Relaxed structures: MgS0.875Te0.125/ZnSe on Zn0.875Cd0.125Se(001)

Each layer is strained to the substrate's lattice, and an alloy is one quasirandom cell.

Bulk ZnSe, strained in its (001) plane (ZnSe), relaxed in r2SCAN+rVV10:
{"group": "I-4m2", "cell": {"a": 4.035, "c": 5.577}, "sites": [["Se", "2d", 0, 0.5, 0.75], ["Zn", "2a", 0, 0, 0]]}

A superlattice of the two layers (24 Mg, 21 S, 24 Se, 3 Te and 24 Zn atoms), relaxed in r2SCAN:
96
Lattice="8.0695 0 0 0 8.0695 0 0 0 34.1193" pbc="T T T"
Mg 0.178 4.039 0.672
Mg 3.858 4.037 0.663
Mg 4.038 8.063 0.85
Mg 0.002 8.064 0.863
Te 6.048 4.049 2.236
S 2.024 4.044 2.264
S 2.027 8.06 2.266
S 6.048 8.062 2.274
Mg 2.041 2.014 3.662
Mg 2.025 6.057 3.696
Mg 6.032 1.871 3.818
Mg 6.048 6.206 3.855
S 0.039 1.998 5.083
S 3.998 1.997 5.161
S 0.04 6.077 5.164
S 3.999 6.077 5.185
Mg 0.024 0.045 6.519
Mg 0.004 3.998 6.483
Mg 4.017 0.01 6.59
Mg 4.033 4.03 6.553
S 1.988 0.045 7.928
S 6.087 0.05 7.919
S 1.986 3.992 7.924
S 6.086 3.995 7.918
Mg 1.862 6.065 9.218
Mg 6.218 6.057 9.239
Mg 2.012 2 9.384
Mg 6.063 2.023 9.413
S 0.023 1.992 10.811
S 4.016 1.975 10.804
S 0.021 6.099 10.8
Te 4.025 6.096 10.816
Mg 0.158 4.048 12.139
Mg 0.001 0.014 12.302
Mg 3.865 3.863 12.311
Mg 4.044 0.174 12.476
S 1.977 0.04 13.789
S 6.097 0.036 13.811
S 1.964 4.012 13.798
Te 6.095 4.017 13.807
Mg 1.97 2.019 15.237
Mg 2.01 6.067 15.172
Mg 6.078 1.863 15.419
Mg 6.053 6.223 15.36
S 3.983 6.088 16.647
S 0.041 1.994 16.734
S 3.981 1.997 16.664
S 0.045 6.085 16.666
Zn 3.987 0.002 17.949
Zn 4.016 4.049 17.89
Zn 0.007 4.06 17.918
Zn 0.038 8.052 17.98
Se 2.02 4.043 19.325
Se 6.038 4.045 19.293
Se 6.039 8.065 19.317
Se 2.022 8.065 19.393
Zn 2.017 2.04 20.741
Zn 6.044 2.026 20.703
Zn 6.039 6.048 20.718
Zn 2.021 6.031 20.756
Se 4.041 2.019 22.127
Se 8.056 2.019 22.119
Se 4.04 6.043 22.142
Se 8.056 6.044 22.126
Zn 4.037 0 23.53
Zn 4.039 4.025 23.537
Zn 8.062 4.028 23.529
Zn 8.064 8.067 23.522
Se 2.014 4.025 24.926
Se 6.054 4.025 24.931
Se 2.014 8.063 24.927
Se 6.053 8.063 24.932
Zn 2.017 2.01 26.333
Zn 6.056 2.012 26.33
Zn 2.019 6.041 26.33
Zn 6.054 6.039 26.328
Se 4.041 2.017 27.729
Se 8.067 2.016 27.734
Se 4.041 6.037 27.73
Se 8.068 6.036 27.728
Zn 0 4.028 29.146
Zn 4.042 4.025 29.146
Zn 4.058 8.063 29.115
Zn 8.05 8.058 29.115
Se 2.02 4.031 30.543
Se 2.019 8.068 30.475
Se 6.054 8.064 30.54
Se 6.056 4.027 30.56
Zn 2.02 1.978 31.905
Zn 2.02 6.088 31.899
Zn 6.062 2.005 31.962
Zn 6.051 6.051 31.956
Se 0.031 1.966 33.343
Se 4.014 1.966 33.334
Se 0.027 6.101 33.333
Se 4.01 6.1 33.327
